Relaxed surfaces of HfN (Fm-3m)

Miller indices refer to the conventional cell with roughly a = 4.5 Å. A slab's termination, or an adsorbate's site, needn't be the most stable one. Unless it was free, the lattice is the bulk crystal's, which may come from another functional.

A (110) slab (20 Hf and 20 N atoms), relaxed in r2SCAN:
40
Lattice="4.5253 0 0 0 6.3998 0 0 0 30.9995" pbc="T T F"
N 2.263 0 7.584
Hf 0 0 7.715
N 0 1.521 9.088
Hf 2.263 1.577 9.097
Hf 2.263 4.823 9.097
N 0 4.879 9.088
Hf 0 3.2 10.534
N 2.263 0 10.676
N 2.263 3.2 10.742
Hf 0 0 10.8
N 0 1.643 12.292
Hf 2.263 1.602 12.299
N 0 4.757 12.292
Hf 2.263 4.798 12.299
Hf 0 0 13.928
N 2.263 0 13.89
Hf 0 3.2 13.883
N 2.263 3.2 13.896
N 0 1.626 15.5
Hf 2.263 1.584 15.5
N 0 4.773 15.5
Hf 2.263 4.816 15.5
Hf 0 0 17.071
N 2.263 0 17.109
Hf 0 3.2 17.116
N 2.263 3.2 17.104
N 0 1.643 18.708
Hf 2.263 1.602 18.7
N 0 4.757 18.708
Hf 2.263 4.798 18.7
Hf 0 0 20.2
N 2.263 0 20.324
N 2.263 3.2 20.258
Hf 0 3.2 20.466
N 0 1.521 21.912
Hf 2.263 1.577 21.902
Hf 2.263 4.823 21.902
N 0 4.879 21.912
Hf 0 0 23.285
N 2.263 0 23.415

A (210) slab (15 Hf and 15 N atoms), relaxed in r2SCAN:
30
Lattice="4.5253 0 0 -2.2627 5.0595 0 0 0 29.1665" pbc="T T F"
N 2.263 0.097 7.534
Hf 0 0.037 7.637
N 0 1.917 8.537
Hf 2.263 1.957 8.554
Hf 0 3.947 9.396
N 2.263 4.073 9.515
N 2.263 1.004 10.516
Hf 0 0.98 10.58
N 0 3.036 11.523
Hf 2.263 3.071 11.51
Hf 0 5.058 12.582
N 2.263 5.052 12.588
Hf 0 2.02 13.568
N 2.263 2.044 13.552
N 0 4.048 14.583
Hf 2.263 4.048 14.583
N 0 0.992 15.614
Hf 2.263 1.016 15.599
Hf 0 3.037 16.584
N 2.263 3.044 16.579
N 2.263 0 17.644
Hf 2.263 5.024 17.657
Hf 2.263 2.056 18.587
N 0 2.032 18.651
N 2.263 4.022 19.652
Hf 0 4.148 19.77
Hf 0 1.078 20.613
N 2.263 1.119 20.63
Hf 2.263 2.999 21.529
N 0 2.939 21.632
